Relaxed surfaces of N3Hf4Ge2 (P-3m1)

Miller indices refer to the conventional cell with roughly a = 3.2 Å, c = 15.0 Å. A slab's termination, or an adsorbate's site, needn't be the most stable one. Unless it was free, the lattice is the bulk crystal's, which may come from another functional.

A (0001) slab (2 Ge, 4 Hf and 3 N atoms), relaxed in r2SCAN:
9
Lattice="3.1442 0 0 -1.5721 2.723 0 0 0 27.5082" pbc="T T F"
Ge 0 0 7.331
Hf 1.572 0.908 9.589
N 0 1.815 11.047
Hf 1.572 0.908 12.444
N 0 0 13.754
Hf 0 1.815 15.064
N 1.572 0.908 16.461
Hf 0 1.815 17.919
Ge 0 0 20.178

A (01-15) slab (24 Ge, 48 Hf and 36 N atoms), relaxed in r2SCAN:
108
Lattice="6.2884 0 0 -1.5721 20.2157 0 0 0 26.0473" pbc="T T F"
Ge -0.051 6.832 7.328
Ge 3.088 6.836 7.319
N -0.053 3.047 7.589
N 3.091 3.046 7.588
Hf 1.519 4.593 7.553
Hf 4.663 4.596 7.552
Ge 1.799 12.245 7.905
Ge 4.393 12.242 7.909
Hf 1.509 15.154 7.942
Hf 4.672 15.153 7.942
Hf 1.519 1.445 7.962
Hf 4.663 1.447 7.963
N 1.52 20.056 7.991
N 4.662 20.056 7.99
Hf -0.053 18.574 8.348
Hf 3.091 18.572 8.361
N 1.521 17.028 8.778
N 4.661 17.027 8.778
N 1.519 4.827 9.621
N 4.663 4.829 9.62
Hf 1.523 7.183 9.559
Hf 4.66 7.186 9.555
Ge 1.5 10.256 9.633
Ge 4.686 10.259 9.638
Ge -0.053 13.668 9.662
Ge 3.091 13.7 9.74
Hf -0.054 3.288 9.88
Hf 3.092 3.287 9.881
N 1.519 1.719 10.082
N 4.663 1.716 10.081
Hf 3.09 0.161 10.333
Hf 6.237 0.161 10.334
Hf -0.053 16.53 10.316
Hf 3.091 16.5 10.316
N -0.053 18.77 10.623
N 3.091 18.763 10.632
N -0.053 6.826 11.361
N 3.091 6.827 11.363
Ge -0.051 11.973 11.513
Ge 3.087 11.978 11.533
Hf -0.053 9.105 11.603
Hf 3.091 9.114 11.575
Hf 1.519 5.199 11.734
Hf 4.664 5.203 11.733
N -0.052 3.619 12.063
N 3.09 3.618 12.063
Ge 1.476 15.561 12.235
Ge 4.706 15.564 12.238
Hf 1.519 2.018 12.28
Hf 4.664 2.029 12.275
Hf 1.533 18.361 12.384
Hf 4.65 18.361 12.385
N 3.092 0.406 12.657
N 6.235 0.405 12.658
N 1.519 8.74 13.326
N 4.664 8.741 13.325
Hf 1.505 11.001 13.599
Hf 4.677 11.001 13.598
Hf -0.053 7.118 13.708
Hf 3.091 7.128 13.703
Ge 1.563 13.801 13.748
Ge 4.621 13.799 13.745
N 1.52 5.528 13.92
N 4.662 5.528 13.92
Hf -0.053 3.944 14.25
Hf 3.092 3.948 14.249
Hf 1.519 0.033 14.408
Hf 4.663 0.042 14.38
Ge -0.049 17.385 14.45
Ge 3.089 17.389 14.47
N 1.519 2.32 14.62
N 4.663 2.32 14.622
N -0.053 10.599 15.351
N 3.091 10.592 15.36
Hf 1.521 8.986 15.65
Hf 4.662 8.986 15.649
Hf 3.092 12.833 15.667
Hf -0.053 12.862 15.667
N -0.053 7.431 15.902
N 3.091 7.428 15.901
Hf 1.518 5.859 16.102
Hf 4.664 5.859 16.102
Ge -0.053 15.662 16.243
Ge 3.091 15.694 16.321
Ge 1.538 19.106 16.35
Ge 4.641 19.103 16.345
Hf -0.049 1.961 16.428
Hf 3.087 1.964 16.424
N -0.052 4.318 16.363
N 3.091 4.32 16.362
N 1.518 12.334 17.204
N 4.666 12.335 17.205
Hf -0.053 10.79 17.622
Hf 3.092 10.788 17.635
Hf -0.053 7.699 18.02
Hf 3.091 7.701 18.021
N 1.518 9.306 17.992
N 4.664 9.306 17.993
Hf 1.529 14.208 18.041
Hf 4.654 14.21 18.041
Ge 1.24 17.118 18.078
Ge 4.934 17.12 18.074
Hf -0.053 4.55 18.431
Hf 3.091 4.553 18.43
N 1.519 6.1 18.395
N 4.663 6.1 18.394
Ge 1.522 2.31 18.664
Ge 4.661 2.315 18.654

A (10-10) slab (8 Ge, 16 Hf and 12 N atoms), relaxed in r2SCAN:
36
Lattice="3.1442 0 0 0 14.9437 0 0 0 26.7995" pbc="T T F"
N 1.572 12.082 7.864
Hf 0 10.706 8.467
Hf 0 13.452 8.478
Ge 1.572 8.568 9.011
N 1.572 14.86 9.2
Ge 1.572 6.167 9.519
Hf 0 1.114 10.11
Hf 0 4.057 10.221
N 0 12.153 10.26
N 1.572 2.62 11.098
Hf 1.572 10.708 11.235
Hf 1.572 13.591 11.176
Ge 0 8.666 12.01
N 0 14.927 12.021
Ge 0 6.243 12.082
Hf 1.572 1.275 12.87
Hf 1.572 4.143 12.879
N 1.572 12.233 12.985
N 0 2.711 13.815
Hf 0 10.801 13.92
Hf 0 13.669 13.93
Ge 1.572 8.701 14.717
N 1.572 0.017 14.779
Ge 1.572 6.278 14.789
Hf 0 1.353 15.624
Hf 0 4.236 15.564
N 0 12.323 15.701
N 1.572 2.79 16.539
Hf 1.572 10.887 16.579
Hf 1.572 13.83 16.689
Ge 0 8.777 17.28
N 0 0.083 17.599
Ge 0 6.376 17.789
Hf 1.572 1.491 18.321
Hf 1.572 4.238 18.333
N 0 2.861 18.935

A (10-12) slab (10 Ge, 20 Hf and 15 N atoms), relaxed in r2SCAN:
45
Lattice="3.1442 0 0 0 15.9051 0 0 0 27.8192" pbc="T T F"
Hf 0 11.848 7.67
Hf 1.572 1.418 8.598
Ge 0 3.77 8.577
N 1.572 13.024 8.672
N 0 10.169 8.818
Ge 0 6.298 8.868
N 0 0.139 8.968
Hf 1.572 8.506 9.107
Hf 0 14.028 9.862
Hf 1.572 11.212 10.145
Ge 1.572 3.045 10.929
Hf 0 0.779 11.166
N 1.572 9.223 11.255
N 0 12.227 11.335
N 1.572 15.014 11.399
Hf 0 7.568 11.632
Ge 1.572 5.348 11.7
Hf 0 10.317 12.598
Hf 1.572 13.096 12.579
Ge 0 2.102 13.628
Hf 1.572 15.755 13.624
N 0 8.414 13.855
N 1.572 11.243 13.91
N 0 14.073 13.964
Ge 0 4.479 14.191
Hf 1.572 6.732 14.195
Hf 1.572 9.39 15.24
Hf 0 12.17 15.221
Ge 1.572 1.233 16.12
Hf 0 14.918 16.187
N 1.572 7.472 16.421
N 0 10.26 16.484
N 1.572 13.264 16.564
Hf 0 5.803 16.653
Ge 1.572 3.537 16.891
Hf 1.572 11.274 17.674
Hf 0 8.459 17.958
Hf 1.572 13.98 18.712
N 0 6.442 18.851
Ge 0 0.284 18.951
N 0 12.318 19.001
N 1.572 9.463 19.147
Ge 0 2.812 19.242
Hf 1.572 5.164 19.221
Hf 0 10.638 20.149
